Trigonal LaIrSbO6 from first principles

LaIrSbO6 was built from LaIrSbO6 (P312; itself a constructed crystal) by rearranging the Sb and Ir atoms into a pattern of space group P-31c.

The geometry is from r2SCAN (VASP, 520 eV cutoff) under symmetry constraints. Values from PBEsol (VASP) and the machine-learned potential MACE-MPA-0 follow a separate relaxation.

Computing times, on virtual CPUs of a shared Intel Xeon server
Method | k-points | One run
r2SCAN (VASP) | 7×7×3 | 4.6 min on 12 CPUs
PBEsol (VASP) | 7×7×3 | 3.1 min on 6 CPUs
MS1 (VASP) | 7×7×3 | 7.4 min on 4 CPUs
HSE06 (VASP) | 4×4×2 | 45 min on 16 CPUs
MACE-MPA-0 | n/a | under 1 s on 1 CPU
One run is the wall time to compute the 18-atom cell from scratch, at fixed geometry with those k-points, plus any analysis of its bands, orbitals and charges, which differs between methods.

r2SCAN often misses the gap of magnetic compounds like this one. The density of states is a broadened average over interpolated bands, and can be 20% or more from the value at the Fermi level itself. Bulk LaIrSbO6 (P-31c order) was computed with parallel spins. At its relaxed geometry under PBEsol, one antiparallel start ends within 15 meV per magnetic atom, so the true order is left open.

Trigonal, P-31c (No. 163), with a = 5.305 Å, c = 10.326 Å
O 12i (0.3631, 0.0014, 0.1454)
Sb 2d (2/3, 1/3, 1/4)
Ir 2c (1/3, 2/3, 1/4)
La 2b (0, 0, 0)

Property | r2SCAN | PBEsol | MACE-MPA-0
Formation energy (eV/atom) | −2.020 | −1.887 | −1.994
Spin moment per atom (μB) | 0.11 | 0.11 | n/a
Volume per atom (Å³) | 13.98 | 13.86 | 14.19
Bulk modulus (GPa) | n/a | n/a | 130
Density of states within 0.4 eV of E_F (states/eV per atom) | 0.41 | 0.49 | n/a

It has no band gap in r2SCAN, and the states at the Fermi level are mainly Ir d and O p.

At 0 K, MACE-MPA-0 finds no imaginary vibration in a supercell of 72 atoms.